Relaxed structures: PbI2 on WSe2

In the stack, the two sheets are strained by up to about 3% to share a cell.

The stack (I14Pb7Se26W13), relaxed in r2SCAN+rVV10:
60
Lattice="11.9962 0 0 5.9981 10.389 0 0 0 24.7694" pbc="T T F"
Se 6.923 0.262 7.004
Se 3.69 1.063 7.003
Se 12.455 1.865 7.01
Se 9.23 2.665 7.008
Se 5.999 3.465 6.999
Se 2.764 4.264 7.005
Se 11.534 5.062 7.013
Se 8.307 5.863 7.009
Se 5.075 6.662 7.007
Se 13.841 7.458 7.012
Se 10.613 8.256 7.011
Se 7.382 9.057 7.011
Se 16.149 9.855 7.012
W 0 0 8.672
W 8.766 0.8 8.666
W 5.539 1.598 8.654
W 2.308 2.397 8.663
W 11.073 3.198 8.672
W 7.844 3.998 8.662
W 4.612 4.794 8.658
W 13.38 5.594 8.672
W 10.15 6.393 8.674
W 6.921 7.191 8.669
W 15.686 7.991 8.671
W 12.458 8.791 8.67
W 9.229 9.589 8.668
Se 6.918 0.274 10.32
Se 3.698 1.069 10.316
Se 12.461 1.865 10.33
Se 9.221 2.667 10.326
Se 5.995 3.461 10.307
Se 2.774 4.257 10.321
Se 11.535 5.06 10.336
Se 8.3 5.858 10.329
Se 5.074 6.652 10.326
Se 13.843 7.458 10.334
Se 10.613 8.262 10.333
Se 7.384 9.057 10.332
Se 16.146 9.857 10.332
I 2.872 0.661 13.991
I 10.596 2.147 13.982
I 6.314 3.636 14.001
I 14.014 5.124 13.986
I 9.739 6.602 13.98
I 5.453 8.09 13.981
I 13.164 9.561 13.987
Pb 0.309 0.169 15.884
Pb 8.024 1.654 15.887
Pb 3.736 3.139 15.889
Pb 11.45 4.624 15.884
Pb 7.166 6.107 15.886
Pb 14.875 7.592 15.885
Pb 10.592 9.072 15.886
I 5.451 1.16 17.782
I 13.164 2.644 17.783
I 8.878 4.127 17.783
I 4.595 5.611 17.783
I 12.306 7.096 17.783
I 8.022 8.58 17.784
I 15.733 10.064 17.784
